Relaxed point defects in MoSi (P4/nmm)

Each is one defect in a periodic cell, named by the atoms that it adds and removes. Nearby atoms may have rearranged, and its site needn't be the most stable one. Unless it was free, the lattice is the bulk crystal's, which may come from another functional.

Zn in place of one Si atom (Mo32Si31Zn), relaxed in r2SCAN:
64
Lattice="6.3619 6.3619 -5.5029 6.3619 -6.3619 -5.5029 -6.3619 -6.3619 -5.5029" pbc="T T T"
Si 5.587 -3.996 -14.433
Si 4.007 -5.567 -13.055
Si 7.157 -2.417 -13.055
Mo 2.38 -7.157 -11.82
Mo 2.38 -3.977 -11.82
Mo 5.529 -3.938 -11.78
Mo 0.795 0.795 -10.268
Mo 0.795 -8.753 -10.195
Mo 0.795 -5.567 -10.194
Mo 3.962 -5.567 -10.191
Mo 0.795 -2.381 -10.195
Mo 3.969 -2.378 -10.195
Mo 7.157 -2.371 -10.191
Mo 3.971 0.795 -10.195
Mo 7.157 0.795 -10.194
Mo 10.343 0.795 -10.195
Si 5.568 -3.977 -8.951
Si -0.788 -7.164 -8.94
Si 2.378 -7.164 -8.94
Si -0.788 -3.969 -8.94
Si 2.378 -3.969 -8.94
Si -0.775 -0.775 -8.93
Si 2.366 -0.775 -8.93
Si 5.56 -0.788 -8.94
Si 8.755 -0.788 -8.94
Si 2.366 2.366 -8.93
Si 5.56 2.378 -8.94
Si 8.755 2.378 -8.94
Si -2.387 -8.747 -7.572
Si -2.381 -5.567 -7.574
Si 0.795 -5.567 -7.569
Si 3.971 -5.567 -7.574
Si -2.387 -2.387 -7.572
Si 0.795 -2.355 -7.552
Si 3.977 -2.387 -7.572
Si 7.157 -2.381 -7.574
Zn 0.795 0.795 -7.575
Si 3.945 0.795 -7.552
Si 7.157 0.795 -7.569
Mo -3.975 -7.158 -6.323
Mo -0.795 -7.152 -6.318
Mo 2.385 -7.152 -6.318
Mo -3.975 -3.975 -6.323
Mo -0.795 -3.982 -6.318
Mo 2.385 -3.982 -6.318
Mo 5.566 -3.975 -6.323
Mo -0.833 -0.833 -6.277
Mo 2.424 -0.833 -6.277
Mo 5.572 -0.795 -6.318
Mo 2.424 2.424 -6.277
Mo 5.572 2.385 -6.318
Mo -2.393 -2.393 -4.692
Mo 0.795 -2.4 -4.688
Mo 3.984 -2.393 -4.692
Mo 0.795 0.795 -4.724
Mo 3.991 0.795 -4.688
Mo 3.984 3.984 -4.692
Si -0.794 -0.794 -3.448
Si 2.385 -0.794 -3.448
Si 2.385 2.385 -3.448
Si -2.385 -2.385 -2.07
Si 0.795 -2.391 -2.071
Si 0.795 0.795 -2.077
Mo -0.796 -0.796 -0.82
